Relaxed structures: V2Pd2C

One point defect at a time was put into V2Pd2C: Pd vacancy; B interstitial. The perfect cell has 35 atoms. Its lattice was held, and the atoms relaxed.

V2Pd2C (R-3m), relaxed in PBEsol:
{"group": "R-3m", "cell": {"a": 2.831, "c": 26.146}, "sites": [["C", "3a", 0, 0, 0], ["Pd", "6c", 0, 0, 0.1229], ["V", "6c", 0, 0, 0.3764]]}

A neutral Pd vacancy in V2Pd2C (R-3m), 35-atom cell, relaxed in r2SCAN:
{"group": "R3", "cell": {"a": 7.552, "c": 26.275}, "sites": [["C", "3a", 0, 0, 0.141], ["C", "9b", 0.0482, 0.2382, 0.8093], ["C", "9b", 0.142, 0.7139, 0.1432], ["Pd", "3a", 0, 0, 0.266], ["Pd", "9b", 0.0478, 0.2408, 0.6869], ["Pd", "9b", 0.0481, 0.2392, 0.9327], ["Pd", "9b", 0.1395, 0.7145, 0.0205], ["Pd", "9b", 0.142, 0.7133, 0.2656], ["V", "3a", 0, 0, 0.5192], ["V", "3a", 0, 0, 0.7658], ["V", "9b", 0.045, 0.2376, 0.4331], ["V", "9b", 0.0458, 0.236, 0.1859], ["V", "9b", 0.1405, 0.7141, 0.7665], ["V", "9b", 0.1435, 0.7144, 0.519]]}

A neutral Pd vacancy in V2Pd2C (R-3m), 35-atom cell, relaxed in PBEsol:
{"group": "R3", "cell": {"a": 7.49, "c": 26.146}, "sites": [["C", "3a", 0, 0, 0.1412], ["C", "9b", 0.0481, 0.2381, 0.8093], ["C", "9b", 0.1422, 0.714, 0.1431], ["Pd", "3a", 0, 0, 0.2661], ["Pd", "9b", 0.048, 0.2389, 0.933], ["Pd", "9b", 0.048, 0.2406, 0.6867], ["Pd", "9b", 0.14, 0.7146, 0.0202], ["Pd", "9b", 0.1421, 0.7135, 0.2659], ["V", "3a", 0, 0, 0.5194], ["V", "3a", 0, 0, 0.7658], ["V", "9b", 0.0454, 0.2377, 0.433], ["V", "9b", 0.0459, 0.2363, 0.1859], ["V", "9b", 0.1404, 0.7142, 0.7662], ["V", "9b", 0.1432, 0.7142, 0.5192]]}

A neutral B interstitial in V2Pd2C (R-3m), 35-atom cell, relaxed in r2SCAN:
{"group": "R3", "cell": {"a": 7.552, "c": 26.275}, "sites": [["B", "3a", 0, 0, 0.0894], ["C", "3a", 0, 0, 0.8552], ["C", "9b", 0.0483, 0.2378, 0.5223], ["C", "9b", 0.1423, 0.7149, 0.8558], ["Pd", "3a", 0, 0, 0.733], ["Pd", "3a", 0, 0, 0.9789], ["Pd", "9b", 0.0372, 0.232, 0.399], ["Pd", "9b", 0.0448, 0.2364, 0.644], ["Pd", "9b", 0.1175, 0.7213, 0.7299], ["Pd", "9b", 0.1433, 0.7132, 0.9771], ["V", "3a", 0, 0, 0.2322], ["V", "3a", 0, 0, 0.4789], ["V", "9b", 0.0475, 0.237, 0.8985], ["V", "9b", 0.0479, 0.2356, 0.1466], ["V", "9b", 0.1428, 0.7138, 0.2316], ["V", "9b", 0.1441, 0.7165, 0.4792]]}

A neutral B interstitial in V2Pd2C (R-3m), 35-atom cell, relaxed in PBEsol:
{"group": "R3", "cell": {"a": 7.49, "c": 26.146}, "sites": [["B", "3a", 0, 0, 0.0896], ["C", "3a", 0, 0, 0.8554], ["C", "9b", 0.0483, 0.2377, 0.5223], ["C", "9b", 0.1423, 0.715, 0.8557], ["Pd", "3a", 0, 0, 0.7328], ["Pd", "3a", 0, 0, 0.9793], ["Pd", "9b", 0.037, 0.2323, 0.3987], ["Pd", "9b", 0.0447, 0.2363, 0.6442], ["Pd", "9b", 0.1172, 0.7211, 0.7296], ["Pd", "9b", 0.1432, 0.713, 0.9773], ["V", "3a", 0, 0, 0.2321], ["V", "3a", 0, 0, 0.4788], ["V", "9b", 0.0475, 0.2373, 0.8987], ["V", "9b", 0.048, 0.2362, 0.1465], ["V", "9b", 0.1427, 0.7139, 0.2317], ["V", "9b", 0.1444, 0.7165, 0.4792]]}
